Relaxed structures from a DFT study of SiHCl2 adsorbed on Si-terminated TiSi(210) (axes b < c < a)

They can include metastable forms and reference structures, such as a clean host or a free molecule. Learned potentials proposed many of the starting structures, and made any amorphous part.

A slab (Cl2HSi33Ti32), relaxed in rev-vdW-DF2 with the first 36 atoms held:
68
Lattice="10.9641 0 0 -4.5495 8.8918 0 0 0 25" pbc="T T F"
Si -0.157 1.901 6
Si 4.657 3.206 6
Si -2.432 6.347 6
Si 2.382 7.652 6
Ti 2.087 3.151 6.142
Ti 6.984 4.295 6.142
Ti -0.188 7.597 6.142
Ti 4.709 8.741 6.142
Ti 1.447 0.019 6.636
Ti 6.344 1.162 6.636
Ti -0.828 4.465 6.636
Ti 4.069 5.608 6.636
Si 3.774 1.107 6.778
Si 8.588 2.413 6.778
Si 1.499 5.553 6.778
Si 6.313 6.859 6.778
Si 8.401 0.67 8.426
Si 2.251 1.975 8.426
Si 6.126 5.116 8.426
Si -0.024 6.421 8.426
Ti -0.319 1.92 8.568
Ti 4.578 3.064 8.568
Ti -2.594 6.366 8.568
Ti 2.303 7.51 8.568
Ti 7.73 3.234 9.062
Ti 1.663 4.377 9.062
Ti 5.455 7.68 9.062
Ti -0.612 8.823 9.062
Si 6.182 1.181 9.204
Si -0.907 4.322 9.204
Si 3.907 5.627 9.204
Si -3.182 8.768 9.204
Si -0.155 0.744 10.852
Si 3.72 3.885 10.852
Si -2.43 5.19 10.852
Si 1.445 8.331 10.852
Ti 8.235 0.706 11.023
Ti 2.166 1.829 11.033
Ti 5.959 5.13 11.048
Ti -0.104 6.278 11.026
Ti 5.331 2.014 11.516
Ti -0.745 3.148 11.506
Ti 3.049 6.442 11.484
Ti -3.011 7.583 11.495
Si 1.516 4.354 11.617
Si -0.757 8.808 11.614
Si 7.635 3.132 11.699
Si 5.369 7.562 11.651
Ti 1.291 8.392 13.345
Ti -0.245 0.645 13.351
Ti 3.586 3.954 13.351
Ti -2.49 5.122 13.361
Si 3.847 8.357 13.361
Si 1.311 2.748 13.519
Si -0.961 7.192 13.503
Si 6.178 3.958 13.555
Ti 2.937 0.846 13.759
Ti 0.654 5.29 13.75
Ti 5.569 6.418 13.947
Ti 7.899 1.879 13.983
Si 2.908 6.321 14.142
Si -3.177 7.667 14.148
Si 5.203 1.881 14.178
Si -0.916 3.26 14.156
Si 10.131 0.391 15.754
Cl 8.07 1.139 16.38
Cl 5.3 7.147 16.436
H -0.161 0.88 17.006

A slab (Cl2HSi33Ti32), relaxed in rev-vdW-DF2 with the first 36 atoms held:
68
Lattice="10.9641 0 0 -4.5495 8.8918 0 0 0 25" pbc="T T F"
Si -0.157 1.901 6
Si 4.657 3.206 6
Si -2.432 6.347 6
Si 2.382 7.652 6
Ti 2.087 3.151 6.142
Ti 6.984 4.295 6.142
Ti -0.188 7.597 6.142
Ti 4.709 8.741 6.142
Ti 1.447 0.019 6.636
Ti 6.344 1.162 6.636
Ti -0.828 4.465 6.636
Ti 4.069 5.608 6.636
Si 3.774 1.107 6.778
Si 8.588 2.413 6.778
Si 1.499 5.553 6.778
Si 6.313 6.859 6.778
Si 8.401 0.67 8.426
Si 2.251 1.975 8.426
Si 6.126 5.116 8.426
Si -0.024 6.421 8.426
Ti -0.319 1.92 8.568
Ti 4.578 3.064 8.568
Ti -2.594 6.366 8.568
Ti 2.303 7.51 8.568
Ti 7.73 3.234 9.062
Ti 1.663 4.377 9.062
Ti 5.455 7.68 9.062
Ti -0.612 8.823 9.062
Si 6.182 1.181 9.204
Si -0.907 4.322 9.204
Si 3.907 5.627 9.204
Si -3.182 8.768 9.204
Si -0.155 0.744 10.852
Si 3.72 3.885 10.852
Si -2.43 5.19 10.852
Si 1.445 8.331 10.852
Ti 8.237 0.69 11.029
Ti 2.19 1.816 11.012
Ti 5.959 5.134 11.032
Ti -0.114 6.282 11.044
Ti 5.328 1.995 11.506
Ti -0.749 3.151 11.486
Ti 3.046 6.457 11.499
Ti -3.006 7.59 11.516
Si 7.625 3.13 11.623
Si 1.514 4.382 11.634
Si 5.354 7.572 11.619
Si -0.751 8.808 11.706
Ti -0.205 0.584 13.345
Si 1.267 2.664 13.315
Ti 3.589 3.888 13.336
Ti -2.456 5.044 13.353
Ti 1.35 8.336 13.368
Si 6.197 3.903 13.519
Si 3.922 8.359 13.511
Si -0.929 7.139 13.563
Ti 7.873 1.886 13.759
Ti 5.605 6.336 13.767
Ti 0.725 5.173 13.929
Ti 2.914 0.864 13.996
Si 5.29 1.809 14.164
Si -0.923 3.117 14.165
Si 2.996 6.291 14.16
Si -3.187 7.572 14.186
Si 2.634 3.796 15.617
H 1.136 4.35 15.743
Cl 2.218 1.662 16.325
Cl 3.395 4.533 17.426

A slab (Cl2HSi33Ti32), relaxed in rev-vdW-DF2 with the first 36 atoms held:
68
Lattice="10.9641 0 0 -4.5495 8.8918 0 0 0 25" pbc="T T F"
Si -0.157 1.901 6
Si 4.657 3.206 6
Si -2.432 6.347 6
Si 2.382 7.652 6
Ti 2.087 3.151 6.142
Ti 6.984 4.295 6.142
Ti -0.188 7.597 6.142
Ti 4.709 8.741 6.142
Ti 1.447 0.019 6.636
Ti 6.344 1.162 6.636
Ti -0.828 4.465 6.636
Ti 4.069 5.608 6.636
Si 3.774 1.107 6.778
Si 8.588 2.413 6.778
Si 1.499 5.553 6.778
Si 6.313 6.859 6.778
Si 8.401 0.67 8.426
Si 2.251 1.975 8.426
Si 6.126 5.116 8.426
Si -0.024 6.421 8.426
Ti -0.319 1.92 8.568
Ti 4.578 3.064 8.568
Ti -2.594 6.366 8.568
Ti 2.303 7.51 8.568
Ti 7.73 3.234 9.062
Ti 1.663 4.377 9.062
Ti 5.455 7.68 9.062
Ti -0.612 8.823 9.062
Si 6.182 1.181 9.204
Si -0.907 4.322 9.204
Si 3.907 5.627 9.204
Si -3.182 8.768 9.204
Si -0.155 0.744 10.852
Si 3.72 3.885 10.852
Si -2.43 5.19 10.852
Si 1.445 8.331 10.852
Ti 8.23 0.69 11.03
Ti 2.176 1.83 11.035
Ti 5.962 5.136 11.043
Ti -0.106 6.268 11.027
Ti -0.724 3.137 11.439
Ti 5.327 1.998 11.513
Ti 3.047 6.459 11.519
Ti -3.016 7.59 11.504
Si 5.351 7.582 11.633
Si -0.753 8.796 11.621
Si 7.637 3.118 11.67
Si 1.519 4.378 11.672
Ti -0.18 0.625 13.339
Ti 3.606 3.936 13.36
Ti -2.486 5.069 13.351
Ti 1.317 8.386 13.358
Si 1.359 2.716 13.506
Si 6.166 3.926 13.504
Si -0.952 7.166 13.487
Si 3.907 8.389 13.522
Ti 2.951 0.811 13.775
Ti 5.599 6.36 13.786
Ti 7.859 1.939 13.964
Si -0.892 3.103 13.974
Ti 0.643 5.245 13.967
Si 5.211 1.861 14.191
Si 2.966 6.306 14.201
Si -3.186 7.633 14.171
Si -2.281 4.793 15.816
Cl -0.088 5.084 16.443
Cl 8.071 2.688 16.473
H 8.151 5.424 17.074

A slab (Cl2HSi33Ti32), relaxed in rev-vdW-DF2 with the first 36 atoms held:
68
Lattice="10.9641 0 0 -4.5495 8.8918 0 0 0 25" pbc="T T F"
Si -0.157 1.901 6
Si 4.657 3.206 6
Si -2.432 6.347 6
Si 2.382 7.652 6
Ti 2.087 3.151 6.142
Ti 6.984 4.295 6.142
Ti -0.188 7.597 6.142
Ti 4.709 8.741 6.142
Ti 1.447 0.019 6.636
Ti 6.344 1.162 6.636
Ti -0.828 4.465 6.636
Ti 4.069 5.608 6.636
Si 3.774 1.107 6.778
Si 8.588 2.413 6.778
Si 1.499 5.553 6.778
Si 6.313 6.859 6.778
Si 8.401 0.67 8.426
Si 2.251 1.975 8.426
Si 6.126 5.116 8.426
Si -0.024 6.421 8.426
Ti -0.319 1.92 8.568
Ti 4.578 3.064 8.568
Ti -2.594 6.366 8.568
Ti 2.303 7.51 8.568
Ti 7.73 3.234 9.062
Ti 1.663 4.377 9.062
Ti 5.455 7.68 9.062
Ti -0.612 8.823 9.062
Si 6.182 1.181 9.204
Si -0.907 4.322 9.204
Si 3.907 5.627 9.204
Si -3.182 8.768 9.204
Si -0.155 0.744 10.852
Si 3.72 3.885 10.852
Si -2.43 5.19 10.852
Si 1.445 8.331 10.852
Ti 8.232 0.684 11.047
Ti 2.17 1.833 11.029
Ti 5.961 5.155 11.024
Ti -0.108 6.276 11.037
Ti 5.325 1.994 11.48
Ti -0.732 3.136 11.493
Ti 3.055 6.461 11.519
Ti -3.02 7.596 11.501
Si 1.518 4.365 11.62
Si -0.759 8.799 11.622
Si 7.651 3.113 11.651
Si 5.36 7.582 11.689
Si 6.124 3.91 13.339
Ti -2.508 5.105 13.331
Ti -0.218 0.68 13.36
Ti 3.572 3.943 13.353
Ti 1.316 8.396 13.356
Si 1.307 2.75 13.509
Si -0.962 7.197 13.533
Si 3.906 8.406 13.557
Ti 2.924 0.849 13.754
Ti 0.673 5.298 13.773
Ti 5.648 6.313 13.937
Ti 7.832 1.987 13.967
Si 5.178 1.869 14.129
Si -0.912 3.232 14.159
Si 2.959 6.32 14.202
Si -3.202 7.715 14.159
Si 7.527 5.056 15.636
H 5.988 5.492 15.763
Cl 7.353 2.917 16.388
Cl -2.733 5.929 17.405
